Relaxed structures: bilayer TaFeSe3

The layers stand free in vacuum.

One layer alone (2 Fe, 6 Se and 2 Ta atoms), relaxed in r2SCAN+rVV10:
10
Lattice="3.5277 0 0 0 9.9824 0 0 0 25.92" pbc="T T F"
Se 2.646 0.221 14.023
Se 0.882 7.229 14.726
Se 2.646 4.105 14.762
Fe 2.646 1.827 15.733
Ta 0.882 9.652 15.842
Ta 2.646 6.162 16.35
Fe 0.882 4.004 16.459
Se 0.882 1.727 17.43
Se 2.646 8.585 17.466
Se 0.882 5.61 18.169
